Relaxed structures from a DFT study of Ti(cyclo[CCHCHCHCH])Cl3 adsorbed on N/Ti-terminated TiN(100)

They can include metastable forms and reference structures, such as a clean host or a free molecule. Learned potentials proposed many of the starting structures, and made any amorphous part.

A slab (C5Cl3H4N48Ti49), relaxed in rev-vdW-DF2 with the first 48 atoms held:
109
Lattice="10.7848 0 0 -4.148 9.9552 0 0 0 25" pbc="T T F"
N 0.01 0 6
Ti 2.084 0.415 6
N 4.158 0.83 6
Ti 6.232 1.244 6
N 8.306 1.659 6
Ti -0.405 2.074 6
N 1.669 2.489 6
Ti 3.743 2.904 6
N 5.817 3.318 6
Ti 7.891 3.733 6
N -0.82 4.148 6
Ti 1.254 4.563 6
N 3.328 4.978 6
Ti 5.402 5.392 6
N 7.476 5.807 6
Ti -1.234 6.222 6
N 0.84 6.637 6
Ti 2.914 7.052 6
N 4.988 7.466 6
Ti 7.062 7.881 6
N -1.649 8.296 6
Ti 0.425 8.711 6
N 2.499 9.126 6
Ti 4.573 9.54 6
Ti 0.01 0 8.115
N 2.084 0.415 8.115
Ti 4.158 0.83 8.115
N 6.232 1.244 8.115
Ti 8.306 1.659 8.115
N -0.405 2.074 8.115
Ti 1.669 2.489 8.115
N 3.743 2.904 8.115
Ti 5.817 3.318 8.115
N 7.891 3.733 8.115
Ti -0.82 4.148 8.115
N 1.254 4.563 8.115
Ti 3.328 4.978 8.115
N 5.402 5.392 8.115
Ti 7.476 5.807 8.115
N -1.234 6.222 8.115
Ti 0.84 6.637 8.115
N 2.914 7.052 8.115
Ti 4.988 7.466 8.115
N 7.062 7.881 8.115
Ti -1.649 8.296 8.115
N 0.425 8.711 8.115
Ti 2.499 9.126 8.115
N 4.573 9.54 8.115
N 0.008 0.009 10.24
Ti 2.055 0.426 10.215
N 4.158 0.828 10.238
Ti 6.256 1.25 10.217
Ti 3.721 2.902 10.22
N 5.821 3.322 10.242
Ti 7.927 3.72 10.227
Ti 1.232 4.543 10.228
N 3.327 4.98 10.246
Ti 5.412 5.4 10.221
Ti -1.237 6.202 10.234
N 0.838 6.634 10.248
Ti 2.921 7.051 10.223
Ti 7.062 7.895 10.201
Ti 0.406 8.705 10.216
N 2.498 9.122 10.239
Ti 4.59 9.555 10.214
N 8.314 1.66 10.258
N 1.662 2.488 10.259
N -0.818 4.14 10.275
N 7.478 5.803 10.252
N 4.988 7.468 10.257
N -1.651 8.294 10.258
Ti -0.405 2.074 10.398
Ti 4.173 0.816 12.219
Ti 5.81 3.33 12.226
Ti 3.337 5.002 12.236
Ti 0.842 6.649 12.24
N 7.065 7.855 12.242
Ti 2.488 9.106 12.224
N 2.111 0.416 12.28
N 6.202 1.237 12.335
N 3.775 2.912 12.337
N 7.872 3.738 12.344
N 1.275 4.581 12.345
Ti 7.463 5.82 12.258
Ti 5.007 7.471 12.299
Ti -1.671 8.29 12.298
N 4.543 9.527 12.283
Ti 8.242 1.629 12.359
Ti 1.742 2.493 12.359
Ti -0.833 4.199 12.402
N 5.402 5.388 12.373
N -1.235 6.237 12.351
N 2.914 7.056 12.392
N 0.419 8.712 12.386
Ti 6.661 9.876 12.35
N -0.398 2.046 12.473
Ti -0.354 1.831 14.43
C 6.71 9.657 14.601
C 5.765 8.564 14.807
C -2.78 9.014 14.803
Cl 8.132 1.46 14.875
Cl 1.91 2.373 14.874
Cl -0.834 4.234 14.898
H 4.684 8.702 14.875
H -1.836 9.559 14.867
C 6.447 7.374 15.127
C -2.946 7.653 15.123
H 5.986 6.428 15.413
H -2.154 6.956 15.401

A slab (C5Cl3H4N48Ti49), relaxed in rev-vdW-DF2 with the first 48 atoms held:
109
Lattice="10.7848 0 0 -4.148 9.9552 0 0 0 25" pbc="T T F"
N 0.01 0 6
Ti 2.084 0.415 6
N 4.158 0.83 6
Ti 6.232 1.244 6
N 8.306 1.659 6
Ti -0.405 2.074 6
N 1.669 2.489 6
Ti 3.743 2.904 6
N 5.817 3.318 6
Ti 7.891 3.733 6
N -0.82 4.148 6
Ti 1.254 4.563 6
N 3.328 4.978 6
Ti 5.402 5.392 6
N 7.476 5.807 6
Ti -1.234 6.222 6
N 0.84 6.637 6
Ti 2.914 7.052 6
N 4.988 7.466 6
Ti 7.062 7.881 6
N -1.649 8.296 6
Ti 0.425 8.711 6
N 2.499 9.126 6
Ti 4.573 9.54 6
Ti 0.01 0 8.115
N 2.084 0.415 8.115
Ti 4.158 0.83 8.115
N 6.232 1.244 8.115
Ti 8.306 1.659 8.115
N -0.405 2.074 8.115
Ti 1.669 2.489 8.115
N 3.743 2.904 8.115
Ti 5.817 3.318 8.115
N 7.891 3.733 8.115
Ti -0.82 4.148 8.115
N 1.254 4.563 8.115
Ti 3.328 4.978 8.115
N 5.402 5.392 8.115
Ti 7.476 5.807 8.115
N -1.234 6.222 8.115
Ti 0.84 6.637 8.115
N 2.914 7.052 8.115
Ti 4.988 7.466 8.115
N 7.062 7.881 8.115
Ti -1.649 8.296 8.115
N 0.425 8.711 8.115
Ti 2.499 9.126 8.115
N 4.573 9.54 8.115
Ti 2.055 0.384 10.229
N 4.153 0.83 10.241
Ti 6.242 1.241 10.209
N 8.307 1.658 10.242
Ti -0.401 2.041 10.216
N 1.67 2.486 10.242
Ti 3.743 2.905 10.217
N 5.817 3.321 10.24
Ti 7.887 3.76 10.219
N -0.821 4.149 10.239
Ti 1.247 4.568 10.211
N 3.331 4.978 10.239
Ti 5.424 5.42 10.216
Ti -1.275 6.248 10.214
N 0.837 6.637 10.238
Ti 2.936 7.058 10.215
Ti 0.399 8.704 10.215
N 2.503 9.126 10.24
Ti 4.619 9.518 10.227
N 7.472 5.822 10.273
N 5 7.468 10.272
N -1.663 8.295 10.272
N -4.135 9.945 10.257
Ti 7.06 7.89 10.436
Ti 4.167 0.845 12.225
Ti 8.291 1.669 12.227
Ti 1.679 2.506 12.231
Ti 5.808 3.309 12.228
Ti -0.81 4.146 12.221
Ti 3.321 4.962 12.229
Ti 0.848 6.624 12.222
Ti 2.489 9.133 12.22
N -0.413 2.12 12.317
N 7.895 3.705 12.337
N 5.395 5.359 12.302
N -1.22 6.198 12.299
N 2.881 7.044 12.319
N 0.457 8.72 12.32
Ti -0.003 0.079 12.449
N 2.104 0.44 12.36
N 6.232 1.243 12.374
N 3.744 2.904 12.38
N 1.253 4.563 12.375
Ti 7.485 5.757 12.403
Ti 4.93 7.435 12.39
Ti -1.586 8.295 12.391
N 4.548 9.552 12.355
N 7.059 7.89 12.56
C -0.042 0.262 14.59
Ti 7.032 8.017 14.644
Cl 4.728 6.986 14.794
Cl -1.227 7.956 14.794
Cl 7.524 5.564 14.884
H 2.125 0.464 15.1
H 4.513 9.57 15.09
C 1.129 0.157 15.404
C 5.549 9.669 15.398
C 6.078 9.183 16.627
C -3.326 9.458 16.63
H 5.524 8.666 17.409
H -2.62 9.194 17.415
